Relaxed crystal structures

Ni2CuBe2Si (P-3m1), relaxed in r2SCAN:
{"group": "P-3m1", "cell": {"a": 3.792, "c": 4.707}, "sites": [["Si", "1a", 0, 0, 0], ["Cu", "1b", 0, 0, 0.5], ["Ni", "2d", "1/3", "2/3", 0.161], ["Be", "2d", "1/3", "2/3", 0.6614]]}

CoNi2BeSi2 (P-3m1), relaxed in r2SCAN:
{"group": "P-3m1", "cell": {"a": 3.837, "c": 4.74}, "sites": [["Be", "1a", 0, 0, 0], ["Co", "1b", 0, 0, 0.5], ["Ni", "2d", "1/3", "2/3", 0.184], ["Si", "2d", "1/3", "2/3", 0.6865]]}
